Relaxed structures from a DFT study of Sn on Si's site next to a vacancy of Si in Si (Fd-3m)

They can include metastable forms and reference structures, such as a clean host or a free molecule. Learned potentials proposed many of the starting structures, and made any amorphous part.

A periodic cell (Si254Sn), relaxed in r2SCAN:
255
Lattice="-10.8885 10.8885 10.8885 10.8885 -10.8885 10.8885 10.8885 10.8885 -10.8885" pbc="T T T"
Si 9.533 9.523 -9.523
Si 10.892 8.162 -8.162
Si 9.525 6.804 -6.804
Si 12.23 9.53 -6.776
Si 5.439 5.428 -5.428
Si 10.884 5.442 -5.442
Si 8.162 8.165 -5.443
Si 13.579 8.166 -5.428
Si 10.869 10.896 -5.429
Si 4.082 4.056 -4.056
Si 9.522 4.081 -4.081
Si 14.971 4.127 -4.127
Si 6.801 6.803 -4.082
Si 12.233 6.799 -4.065
Si 9.516 9.525 -4.073
Si 6.805 12.243 -4.09
Si 5.443 2.679 -2.679
Si 10.892 2.724 -2.725
Si 16.332 2.75 -2.75
Si 8.162 5.444 -2.722
Si 13.612 5.446 -2.724
Si 5.44 8.164 -2.721
Si 10.877 8.169 -2.712
Si 8.158 10.889 -2.715
Si 5.441 13.601 -2.732
Si 9.531 1.363 -1.364
Si 14.975 1.378 -1.378
Si 6.802 4.082 -1.359
Si 12.253 4.084 -1.361
Si 4.076 6.801 -1.363
Si 9.519 6.804 -1.354
Si 6.799 9.525 -1.357
Si 4.081 12.247 -1.362
Si 6.811 14.954 -1.375
Si 4.081 17.665 -1.377
Si 4.116 1.276 -1.277
Si 1.373 4.057 -1.348
Si 0.034 -0.02 0.02
Si 10.89 0.001 -0.002
Si 16.333 0.009 -0.009
Si 2.741 2.685 0.02
Si 8.181 2.74 -0.007
Si 13.614 2.723 -0.003
Si 5.439 5.442 0.001
Si 10.895 5.451 -0.001
Si 2.712 8.165 -0.009
Si 8.161 8.168 0.006
Si 5.442 10.889 0.003
Si 2.72 13.61 -0.002
Si 5.445 16.317 -0.029
Si 5.519 -0.095 0.094
Si 9.523 -1.357 1.356
Si 14.973 -1.358 1.358
Si 1.444 1.276 1.395
Si 6.834 1.378 1.361
Si 12.253 1.362 1.359
Si 17.697 1.364 1.355
Si -1.335 4.056 1.36
Si 4.087 4.075 1.366
Si 9.537 4.093 1.363
Si 14.975 4.085 1.358
Si 1.358 6.801 1.355
Si 6.802 6.804 1.362
Si 12.253 6.811 1.363
Si 4.08 9.525 1.358
Si 9.526 9.53 1.364
Si 1.36 12.247 1.359
Si 6.803 12.251 1.365
Si 4.078 14.978 1.356
Si 1.341 17.665 1.359
Sn 4.766 -2.043 2.043
Si 10.881 -2.717 2.717
Si 16.33 -2.725 2.725
Si 8.185 0.03 2.723
Si 13.61 -0.003 2.72
Si 19.055 -0.001 2.718
Si 0.042 2.68 2.722
Si 5.448 2.717 2.727
Si 10.899 2.732 2.719
Si 16.335 2.721 2.718
Si -2.706 5.428 2.718
Si 2.723 5.442 2.718
Si 8.167 5.447 2.723
Si 13.616 5.448 2.72
Si 0.001 8.164 2.718
Si 5.447 8.168 2.725
Si 10.889 8.17 2.724
Si 2.724 10.89 2.72
Si 8.168 10.893 2.728
Si -0.011 13.6 2.72
Si 5.439 13.619 2.717
Si 2.691 16.316 2.722
Si 2.815 -0.096 2.795
Si 4.006 -3.989 3.989
Si 6.713 -1.286 3.987
Si 9.492 -4.063 4.063
Si 14.97 -4.092 4.092
Si 12.248 -1.365 4.082
Si 17.693 -1.363 4.08
Si -1.361 1.36 4.081
Si 4.081 1.377 4.112
Si 9.546 1.376 4.09
Si 14.973 1.357 4.077
Si 1.362 4.082 4.081
Si 6.807 4.084 4.084
Si 12.256 4.09 4.084
Si -1.361 6.804 4.08
Si 4.084 6.804 4.08
Si 9.528 6.809 4.084
Si 1.365 9.526 4.077
Si 6.814 9.529 4.092
Si -1.369 12.242 4.084
Si 4.086 12.252 4.081
Si 1.345 14.954 4.09
Si 5.409 -5.36 5.359
Si 10.863 -5.432 5.431
Si 8.082 -2.689 5.36
Si 13.606 -2.728 5.446
Si 10.887 -0.002 5.443
Si 16.33 -0.005 5.44
Si -2.723 2.722 5.441
Si 8.168 2.725 5.446
Si 13.609 2.715 5.437
Si -5.443 5.444 5.441
Si 0 5.444 5.44
Si 5.446 5.447 5.444
Si 10.888 5.448 5.444
Si -2.722 8.165 5.441
Si 2.727 8.168 5.44
Si 0.006 10.89 5.437
Si 5.45 10.893 5.446
Si -2.727 13.61 5.444
Si 2.724 13.612 5.442
Si 5.445 0.029 5.46
Si 2.715 2.74 5.458
Si 8.182 8.17 5.46
Si 9.524 -6.803 6.802
Si 6.785 -4.063 6.768
Si 12.237 -4.091 6.801
Si 4.078 -1.356 6.799
Si 9.484 -1.361 6.762
Si 14.968 -1.365 6.804
Si 1.358 1.364 6.808
Si 6.812 1.375 6.823
Si 12.249 1.357 6.805
Si -1.36 4.081 6.801
Si 4.085 4.093 6.815
Si 9.529 4.087 6.807
Si 14.973 4.073 6.795
Si -4.082 6.804 6.804
Si 1.368 6.804 6.798
Si 6.807 6.809 6.806
Si 12.25 6.807 6.806
Si -6.801 9.522 6.813
Si -1.351 9.525 6.795
Si 4.087 9.53 6.803
Si 9.554 9.528 6.832
Si -4.087 12.247 6.806
Si 1.364 12.25 6.805
Si 6.812 12.262 6.8
Si 8.153 -5.431 8.14
Si 10.861 -2.723 8.139
Si 13.603 5.43 8.148
Si -2.708 10.895 8.148
Si 10.89 -8.169 8.169
Si 13.603 -5.456 8.171
Si 5.439 -2.717 8.158
Si 2.72 0.002 8.167
Si 8.164 -0.002 8.165
Si 13.608 -0.003 8.166
Si -0.003 2.724 8.17
Si 5.442 2.732 8.176
Si 10.886 2.718 8.164
Si -2.72 5.442 8.163
Si 8.165 5.448 8.166
Si 2.721 5.451 8.173
Si -5.44 8.161 8.171
Si 0.011 8.169 8.156
Si 5.446 8.17 8.167
Si 10.93 8.167 8.209
Si -8.148 10.868 8.203
Si 2.726 10.891 8.165
Si 8.177 10.896 8.17
Si 9.552 -9.54 9.54
Si 6.812 -6.801 9.515
Si 4.087 -4.081 9.525
Si 9.523 -4.09 9.516
Si 1.36 -1.359 9.53
Si 6.803 -1.365 9.526
Si 12.233 -1.365 9.511
Si -1.362 1.361 9.531
Si 4.081 1.362 9.53
Si 9.527 1.357 9.528
Si 1.361 4.083 9.531
Si 6.805 4.09 9.534
Si 12.246 4.08 9.525
Si -1.342 6.798 9.512
Si 4.085 6.811 9.531
Si 9.527 6.808 9.529
Si -4.054 9.527 9.51
Si 1.364 9.529 9.526
Si 6.809 9.533 9.525
Si -9.445 9.494 9.612
Si 8.177 -8.17 10.881
Si 10.892 -5.456 10.881
Si 5.45 -5.446 10.884
Si 2.724 -2.72 10.887
Si 8.168 -2.728 10.884
Si -0.002 0.002 10.892
Si 5.442 -0.003 10.887
Si 10.887 -0.003 10.887
Si -2.724 2.723 10.891
Si 2.72 2.723 10.892
Si 8.158 2.715 10.887
Si -0.001 5.446 10.89
Si 5.442 5.448 10.894
Si 10.869 5.429 10.881
Si -2.704 8.165 10.858
Si 2.721 8.168 10.891
Si 8.167 8.17 10.889
Si -8.074 8.093 10.984
Si 6.814 -4.092 12.248
Si 9.526 -1.365 12.247
Si -1.404 4.126 12.25
Si -4.177 6.901 12.174
Si 4.08 -1.358 12.251
Si 1.344 1.377 12.253
Si 6.799 1.357 12.251
Si 4.08 4.084 12.253
Si 9.516 4.073 12.251
Si 1.359 6.806 12.253
Si 6.805 6.808 12.251
Si 5.447 -2.725 13.608
Si 2.712 0.009 13.612
Si 8.161 -0.006 13.609
Si -0.028 2.749 13.611
Si 5.44 2.721 13.613
Si 2.717 5.442 13.616
Si 8.162 5.443 13.612
Si -2.807 5.529 13.577
Si 6.807 -6.806 14.968
Si 4.084 -4.08 14.972
Si 1.358 -1.355 14.976
Si 6.802 -1.363 14.972
Si -1.366 1.373 14.979
Si 4.077 1.363 14.976
Si -4.104 4.12 14.951
Si 1.349 4.087 14.979
Si 6.801 4.082 14.974
Si 2.723 -2.718 16.334
Si 0.004 0.007 16.344
Si 5.439 -0.002 16.334
Si -2.736 2.748 16.319
Si 2.714 2.718 16.345
Si 1.373 1.348 17.72

A periodic cell (Si254Sn, net moment 2 μB), relaxed in HSE06:
255
Lattice="-10.8781 10.8781 10.8781 10.8781 -10.8781 10.8781 10.8781 10.8781 -10.8781" pbc="T T T"
Si 9.553 9.538 -9.498
Si 8.165 10.883 -8.153
Si 10.961 8.242 -8.127
Si 9.562 6.843 -6.798
Si 6.795 14.958 -6.797
Si 10.879 5.44 -5.441
Si 13.598 8.14 -5.409
Si 8.159 8.16 -5.441
Si 10.859 10.879 -5.409
Si 5.435 16.318 -5.437
Si 4.08 4.08 -4.082
Si 14.959 4.076 -4.078
Si 6.798 6.799 -4.083
Si 12.23 6.781 -4.065
Si 9.5 9.511 -4.065
Si 6.795 12.24 -4.078
Si 4.075 14.975 -4.062
Si 5.44 2.721 -2.72
Si 8.16 5.441 -2.723
Si 13.599 5.429 -2.71
Si 5.439 8.165 -2.726
Si 10.875 8.156 -2.716
Si 8.148 10.88 -2.71
Si 5.435 13.6 -2.718
Si 2.719 16.346 -2.691
Si 4.084 1.365 -1.355
Si 6.801 4.082 -1.363
Si 12.237 4.073 -1.353
Si 17.676 4.076 -1.359
Si 4.077 6.808 -1.369
Si 9.516 6.797 -1.356
Si 14.955 6.79 -1.35
Si 6.792 9.518 -1.353
Si 12.235 9.516 -1.358
Si 4.075 12.24 -1.358
Si 9.509 12.236 -1.35
Si 6.795 14.957 -1.359
Si 2.72 2.749 -0.018
Si 8.175 2.726 -0.014
Si 13.599 2.714 0.004
Si 10.877 5.439 0.004
Si 16.317 5.433 0.007
Si 5.445 5.456 -0.014
Si 2.717 8.162 -0.001
Si 8.158 8.158 0.004
Si 13.595 8.158 0.003
Si 5.433 10.88 0.004
Si 10.877 10.876 0.003
Si 2.713 13.602 -0.002
Si 8.152 13.598 0.007
Si 0.012 16.342 0.013
Si 0.083 0.031 0.084
Si 6.816 1.358 1.331
Si 4.077 4.097 1.331
Si 12.237 1.358 1.363
Si 17.678 1.356 1.361
Si 9.517 4.078 1.362
Si 14.955 4.076 1.365
Si 1.357 6.8 1.358
Si 6.797 6.798 1.362
Si 12.235 6.798 1.363
Si 4.077 9.518 1.363
Si 9.517 9.516 1.363
Si 1.35 12.239 1.351
Si 6.795 12.236 1.365
Si 4.075 14.959 1.361
Si 1.379 17.712 1.38
Si 4.156 -1.266 1.454
Si 1.453 1.437 1.454
Si 5.344 2.625 2.643
Si 8.154 -0.005 2.715
Si 13.599 -0.003 2.717
Si -0.019 2.749 2.721
Si 10.876 2.718 2.723
Si 16.317 2.717 2.721
Si 2.714 5.435 2.715
Si 8.113 5.394 2.719
Si 13.594 5.438 2.723
Si 10.86 8.141 2.724
Si -0.001 8.162 2.718
Si 5.437 8.157 2.723
Si 2.716 10.88 2.717
Si 8.157 10.875 2.723
Si -0.003 13.602 2.714
Si 5.436 13.598 2.721
Si -2.692 16.346 2.72
Si 2.724 16.324 2.725
Sn 3.394 0.675 3.394
Si 6.714 3.995 4.049
Si 4.084 -4.075 4.085
Si 6.816 -1.389 4.078
Si 12.237 -1.357 4.078
Si 17.678 -1.358 4.076
Si -1.356 1.365 4.085
Si 9.511 1.355 4.074
Si 14.955 1.363 4.083
Si 1.33 4.097 4.078
Si 12.233 4.081 4.085
Si -1.37 6.808 4.077
Si 4.074 6.792 4.074
Si 9.489 6.77 4.079
Si 14.953 6.8 4.082
Si 1.362 9.518 4.078
Si 6.8 9.514 4.085
Si 12.228 9.509 4.08
Si -1.359 12.24 4.076
Si 4.082 12.236 4.083
Si 9.519 12.234 4.082
Si -4.063 14.975 4.076
Si 1.36 14.959 4.076
Si 6.799 14.954 4.081
Si 1.453 -1.266 4.157
Si 5.344 -0.076 5.345
Si 2.643 2.625 5.345
Si 5.44 -5.44 5.441
Si 8.175 -2.733 5.446
Si 13.599 -2.716 5.434
Si 10.876 0.004 5.438
Si 16.317 0.002 5.437
Si -2.721 2.721 5.441
Si 8.123 2.7 5.42
Si 13.596 2.729 5.449
Si 5.419 5.404 5.42
Si 10.866 5.435 5.446
Si -0.014 5.456 5.446
Si 8.154 8.147 5.446
Si -2.726 8.165 5.44
Si 2.723 8.157 5.438
Si 13.591 8.157 5.443
Si 0.003 10.88 5.434
Si 5.448 10.877 5.449
Si 10.876 10.872 5.443
Si -2.719 13.6 5.436
Si 2.721 13.598 5.437
Si 8.159 13.594 5.441
Si -5.438 16.318 5.436
Si 6.714 1.329 6.715
Si 4.048 3.995 6.715
Si 6.801 -4.083 6.802
Si 12.236 -4.073 6.793
Si 4.077 -1.389 6.817
Si 9.517 -1.358 6.797
Si 14.955 -1.355 6.795
Si 1.33 1.358 6.817
Si 12.233 1.366 6.801
Si -1.364 4.082 6.802
Si 9.493 4.067 6.787
Si -4.083 6.799 6.799
Si 1.361 6.798 6.798
Si 6.786 6.774 6.787
Si 12.23 6.803 6.811
Si -1.354 9.518 6.793
Si 4.085 9.514 6.801
Si 9.522 9.511 6.811
Si -4.079 12.24 6.796
Si 1.364 12.236 6.795
Si 6.815 12.234 6.816
Si -1.36 14.957 6.796
Si 13.599 -5.43 8.149
Si 8.113 0 8.114
Si 5.419 2.7 8.124
Si 2.719 5.394 8.114
Si -2.711 10.88 8.149
Si 10.879 -8.161 8.159
Si 8.16 -5.443 8.161
Si 5.445 -2.733 8.176
Si 10.877 -2.716 8.158
Si 2.714 -0.005 8.155
Si 13.594 0.004 8.158
Si -0.014 2.726 8.176
Si 10.866 2.726 8.155
Si -2.724 5.441 8.161
Si 8.155 5.436 8.156
Si 5.445 8.147 8.155
Si -5.442 8.16 8.159
Si 0.003 8.158 8.159
Si 10.89 8.171 8.184
Si -8.154 10.883 8.166
Si 2.722 10.876 8.158
Si 8.186 10.878 8.187
Si 0.006 13.598 8.153
Si 5.44 13.594 8.16
Si 12.23 -6.785 9.501
Si 9.516 -4.076 9.517
Si 6.797 -1.358 9.518
Si 12.235 -1.357 9.518
Si 4.074 1.355 9.512
Si 9.489 1.36 9.49
Si 1.361 4.078 9.518
Si 6.786 4.067 9.493
Si 12.23 4.091 9.523
Si -1.357 6.797 9.517
Si 4.079 6.77 9.49
Si 9.52 6.801 9.521
Si -4.066 9.511 9.501
Si 1.362 9.516 9.518
Si 6.81 9.511 9.523
Si -1.351 12.236 9.509
Si 4.081 12.234 9.52
Si 9.562 -9.518 9.563
Si -6.799 6.843 9.563
Si -9.499 9.538 9.553
Si 8.159 -8.161 10.88
Si 10.875 -5.435 10.876
Si 8.158 -2.716 10.878
Si 5.437 0.004 10.877
Si 10.86 0.004 10.861
Si 2.723 2.718 10.877
Si 8.154 2.726 10.867
Si -5.442 5.44 10.88
Si 0.003 5.439 10.878
Si 5.445 5.435 10.867
Si 2.723 8.141 10.861
Si -2.716 8.156 10.876
Si 8.183 8.171 10.891
Si -5.41 10.879 10.86
Si 0.002 10.876 10.878
Si 5.443 10.872 10.876
Si -8.128 8.242 10.962
Si 9.5 -6.785 12.231
Si 6.792 -4.073 12.237
Si 4.077 -1.357 12.238
Si 9.517 -1.357 12.236
Si 1.362 1.358 12.238
Si 6.8 1.366 12.234
Si -1.354 4.073 12.237
Si 4.085 4.081 12.234
Si 9.522 4.091 12.231
Si -4.066 6.781 12.231
Si 1.362 6.798 12.236
Si 6.81 6.803 12.231
Si -1.359 9.516 12.236
Si 4.08 9.509 12.229
Si 8.148 -5.43 13.6
Si 5.433 -2.716 13.6
Si 2.716 -0.003 13.6
Si 8.157 0.004 13.595
Si 0.003 2.714 13.6
Si 5.448 2.729 13.597
Si -2.711 5.429 13.6
Si 2.722 5.438 13.595
Si -5.41 8.14 13.599
Si 0.002 8.158 13.596
Si 5.443 8.157 13.592
Si 6.795 -1.355 14.956
Si 4.082 1.363 14.956
Si 1.364 4.076 14.956
Si -1.351 6.79 14.956
Si 4.081 6.8 14.954
Si 5.436 0.002 16.318
Si 2.721 2.717 16.318
Si 0.006 5.433 16.318
Si 4.075 -1.358 17.679
Si 1.36 1.356 17.679
Si -1.36 4.076 17.677

A periodic cell (Si254Sn, charge -1, net moment 1 μB), relaxed in HSE06:
255
Lattice="-10.8781 10.8781 10.8781 10.8781 -10.8781 10.8781 10.8781 10.8781 -10.8781" pbc="T T T"
Si 9.516 9.522 -9.514
Si 10.879 8.163 -8.155
Si 8.16 10.885 -8.152
Si 9.518 6.801 -6.797
Si 6.807 9.52 -6.79
Si 10.879 5.444 -5.436
Si 8.174 8.163 -5.423
Si 5.444 10.885 -5.439
Si 4.08 4.084 -4.074
Si 9.518 4.081 -4.079
Si 6.799 6.8 -4.081
Si 12.238 6.802 -4.074
Si 4.083 9.522 -4.082
Si 9.545 9.517 -4.051
Si 6.804 12.253 -4.085
Si 5.434 13.629 -2.75
Si 5.437 2.725 -2.715
Si 10.877 2.718 -2.72
Si 2.72 5.443 -2.716
Si 8.157 5.442 -2.72
Si 13.596 5.433 -2.728
Si 5.441 8.162 -2.72
Si 10.921 8.162 -2.672
Si 2.722 10.88 -2.721
Si 8.168 10.887 -2.717
Si 14.954 1.361 -1.357
Si 1.359 4.079 -1.357
Si 6.796 4.083 -1.356
Si 12.234 4.079 -1.361
Si 17.677 4.071 -1.365
Si 4.08 6.803 -1.358
Si 9.517 6.799 -1.358
Si 14.951 6.783 -1.36
Si 1.363 9.52 -1.361
Si 6.802 9.525 -1.363
Si 4.083 12.256 -1.377
Si 1.365 14.959 -1.36
Si -0.001 0.002 0.002
Si 16.315 0.003 0.004
Si 2.718 2.718 0.001
Si 8.148 2.71 -0.002
Si 13.597 2.727 0.003
Si -0.001 5.441 0.001
Si 5.437 5.441 0.004
Si 10.854 5.422 -0.003
Si 2.719 8.159 0.002
Si 8.159 8.163 0.001
Si 0.001 10.882 -0.003
Si 5.438 10.888 -0.01
Si 2.722 13.599 -0.001
Si 0.01 16.329 0
Si 4.076 -1.356 1.361
Si 1.343 1.376 1.364
Si 6.79 1.353 1.36
Si 12.236 1.36 1.358
Si 17.674 1.366 1.365
Si 4.076 4.078 1.363
Si 9.503 4.065 1.36
Si 14.946 4.098 1.364
Si 1.358 6.8 1.364
Si 6.798 6.801 1.361
Si 12.213 6.758 1.362
Si 4.081 9.522 1.357
Si 9.524 9.512 1.366
Si 1.363 12.24 1.358
Si 6.802 12.242 1.353
Si -1.343 14.973 1.359
Si 4.083 14.961 1.357
Si 1.367 17.687 1.361
Si 16.319 -2.718 2.723
Si 2.71 0.008 2.721
Si 8.15 -0.01 2.719
Si 13.602 0.003 2.716
Si -0.028 2.747 2.719
Si 5.434 2.716 2.723
Si 10.86 2.704 2.72
Si 16.31 2.734 2.714
Si 2.715 5.436 2.726
Si 8.153 5.437 2.721
Si 13.557 5.42 2.744
Si -0.008 8.165 2.713
Si 5.436 8.156 2.723
Si 10.881 8.15 2.726
Si -2.696 10.919 2.717
Si 2.719 10.876 2.719
Si 8.159 10.878 2.715
Si 0.014 13.612 2.719
Si 5.441 13.599 2.717
Si -2.719 16.317 2.722
Si 2.726 16.325 2.719
Si 4.08 -4.074 4.083
Si 1.357 -1.353 4.086
Si 6.793 -1.364 4.083
Si 12.244 -1.361 4.07
Si 9.506 1.348 4.079
Si -1.365 1.374 4.089
Si 4.073 1.36 4.086
Si 14.96 1.366 4.077
Si 1.349 4.081 4.089
Si 6.794 4.078 4.081
Si 12.214 4.054 4.085
Si -1.395 6.82 4.06
Si 4.078 6.789 4.089
Si 9.515 6.796 4.082
Si 1.358 9.514 4.079
Si 6.798 9.518 4.077
Si 12.215 9.513 4.117
Si 4.08 12.236 4.075
Si 9.517 12.236 4.079
Si -1.337 12.255 4.082
Si 1.369 14.968 4.081
Si -2.805 8.198 5.347
Si 5.441 -5.436 5.441
Si 2.721 -2.714 5.446
Si 8.158 -2.722 5.44
Si 13.604 -2.719 5.433
Si 5.434 -0.003 5.446
Si 10.888 0 5.428
Si 8.152 2.718 5.44
Si 13.597 2.722 5.439
Si -2.737 2.752 5.423
Si 10.871 5.433 5.445
Si -0.026 5.452 5.426
Si 2.715 8.152 5.442
Si 8.154 8.157 5.44
Si -5.434 10.894 5.439
Si 0 10.878 5.438
Si 5.437 10.874 5.437
Si -2.717 13.598 5.44
Si 2.72 13.594 5.435
Si -5.437 16.316 5.436
Si 0.004 0.009 5.454
Si 2.713 2.714 5.455
Si 5.433 5.421 5.457
Si 13.561 8.134 5.455
Si 10.856 10.88 5.454
Si 14.96 4.13 6.748
Si -4.106 6.82 6.748
Si 9.518 -6.799 6.798
Si 6.797 -4.076 6.807
Si 12.246 -4.081 6.79
Si 4.084 -1.365 6.815
Si 9.534 -1.359 6.785
Si 1.376 1.343 6.832
Si 6.798 1.359 6.802
Si 12.243 1.36 6.797
Si 4.083 4.049 6.83
Si -1.363 4.082 6.796
Si 9.512 4.077 6.801
Si 1.349 6.79 6.797
Si 6.794 6.798 6.8
Si 12.215 6.794 6.822
Si -1.404 9.515 6.751
Si 4.076 9.516 6.8
Si 9.504 9.518 6.812
Si -4.079 12.244 6.807
Si 1.359 12.235 6.799
Si 6.797 12.235 6.796
Si 4.079 14.952 6.794
Si 10.891 -2.719 8.146
Si 8.18 0.005 8.135
Si -2.738 5.456 8.125
Si -5.446 8.165 8.143
Si -0.028 8.16 8.13
Si 10.877 -8.158 8.16
Si 8.16 -5.44 8.16
Si 5.447 -2.716 8.18
Si 2.744 -0.021 8.209
Si 0.002 2.717 8.162
Si 5.435 2.669 8.21
Si 10.883 2.722 8.156
Si 2.713 5.424 8.164
Si 8.152 5.439 8.16
Si 13.597 5.44 8.156
Si 5.434 8.156 8.162
Si 10.861 8.158 8.173
Si -2.722 10.876 8.153
Si 2.718 10.877 8.16
Si 8.149 10.88 8.168
Si 5.437 13.593 8.154
Si 9.516 -9.516 9.523
Si 9.538 -4.081 9.504
Si 6.834 -1.335 9.503
Si -1.336 1.347 9.532
Si 9.524 1.366 9.513
Si 1.376 4.047 9.535
Si -4.074 4.085 9.502
Si 6.798 4.077 9.519
Si -6.796 6.802 9.511
Si -1.366 6.79 9.503
Si 4.073 6.792 9.518
Si 9.507 6.799 9.529
Si -4.082 9.513 9.511
Si 1.342 9.514 9.502
Si 6.791 9.518 9.525
Si -6.803 12.235 9.516
Si -1.362 12.233 9.516
Si 1.443 -1.399 9.611
Si 4.133 1.26 9.619
Si 8.18 -2.714 10.841
Si 8.156 -8.153 10.881
Si 5.439 -5.44 10.862
Si 0.033 -0.02 10.898
Si -2.71 2.718 10.869
Si 2.744 2.671 10.898
Si 8.181 2.745 10.873
Si -5.435 5.439 10.871
Si 0.003 5.425 10.869
Si 5.434 5.433 10.881
Si -8.154 8.163 10.875
Si -2.719 8.153 10.871
Si 2.71 8.157 10.87
Si 8.151 8.16 10.888
Si -5.442 10.874 10.874
Si -0.002 10.876 10.876
Si 2.806 -2.788 11.003
Si 5.509 -0.127 11.01
Si 9.475 -6.752 12.241
Si 6.713 -3.961 12.17
Si 9.514 -1.351 12.232
Si 6.838 1.379 12.214
Si -1.334 4.052 12.239
Si 4.084 4.065 12.244
Si -4.072 6.791 12.236
Si 1.356 6.792 12.232
Si 6.793 6.796 12.242
Si -1.362 9.514 12.234
Si 4.076 9.517 12.234
Si 1.441 1.271 12.275
Sn 4.757 -2.039 12.918
Si 8.075 -5.35 13.561
Si 0.042 2.673 13.595
Si 5.449 2.701 13.593
Si -2.704 5.423 13.593
Si 2.72 5.433 13.592
Si -5.438 8.155 13.597
Si 0 8.155 13.594
Si 2.804 -0.118 13.666
Si 4.007 -3.952 14.825
Si 6.71 -1.292 14.832
Si 6.772 -6.75 14.938
Si 4.077 1.361 14.974
Si -4.079 4.081 14.957
Si 1.36 4.074 14.955
Si 6.798 4.072 14.955
Si -1.36 6.797 14.956
Si 4.08 6.796 14.953
Si 5.383 -5.34 16.217
Si -2.721 2.72 16.315
Si 2.718 2.728 16.322
Si 0 5.437 16.313
Si 4.069 -1.364 17.656
Si 1.357 1.361 17.676
Si 2.72 -0.003 19.028
Si 1.358 -1.357 20.396
